Triclinic CuHg2GaTe2SeS from first principles

This crystal was modelled from CuHg2GaTe4 (I-42m; itself a constructed crystal) by replacing 25% of the Te by S in an ordered pattern, then replacing 33.3% of the Te by Se in an ordered pattern.

We optimised the atoms and lattice with plane-wave r2SCAN. For comparison we relaxed it with the hybrid HSE06 and PBEsol.

Computing times, on virtual CPUs of a shared AMD EPYC server
Method | k-points | One run
r2SCAN | 6×6×6 | 2.6 min on 2 CPUs
PBEsol | 6×6×6 | 3.3 min on 1 CPU
r2SCAN+SOC | 6×6×6 | 3.2 min on 4 CPUs
HSE06 | 3×3×3 | 2 min on 1 CPU
HISS+SOC | 3×3×3 | 3.7 min on 6 CPUs
One run is the wall time to compute the 8-atom cell from scratch, at fixed geometry with those k-points, plus any analysis of its bands, orbitals and charges, which differs between methods. Semilocal runs correct the energies, forces and stresses of HSE06 and HISS+SOC for a coarse k-mesh, and a single run's time leaves them out.

Spin-orbit coupling is left out of the properties listed below, though the crystal holds Hg and Te. The formation energy's elemental references include the S8 molecule. The HSE06 k-mesh is coarse, which can put its gap about 0.1 eV off.

Property | Method and value
Band gap (eV) | r2SCAN gives 0.07, HSE06 gives 0.68
Formation energy (eV/atom) | r2SCAN gives −0.329, HSE06 gives −0.389, PBEsol gives −0.254
Volume per atom (Å³) | r2SCAN gives 27.28, HSE06 gives 27.44, PBEsol gives 26.62
Bulk modulus (GPa) | PBEsol gives 55

The r2SCAN gap is so narrow that the bands may be crossed or inverted. The hybrid HISS+SOC in a DFT program disagrees on the band gap, giving 0.99 eV.

At 0 K, r2SCAN finds no imaginary vibration at the zone centre.

data_CuHg2GaTe2SeS
_symmetry_space_group_name_H-M 'P1'
_symmetry_Int_Tables_number 1
_cell_length_a 5.946
_cell_length_b 5.982
_cell_length_c 7.417
_cell_angle_alpha 113.53
_cell_angle_beta 113.18
_cell_angle_gamma 90.22
loop_
_atom_site_label
_atom_site_fract_x
_atom_site_fract_y
_atom_site_fract_z
Cu1 0.9802 0.9512 0.9896
Ga1 0.5068 0.5287 0.997
S1 0.6367 0.6419 0.7828
Se1 0.3614 0.8654 0.2172
Te1 0.1361 0.1367 0.7813
Te2 0.8686 0.3552 0.2194
Hg1 0.2745 0.7524 0.5028
Hg2 0.7357 0.2684 0.5099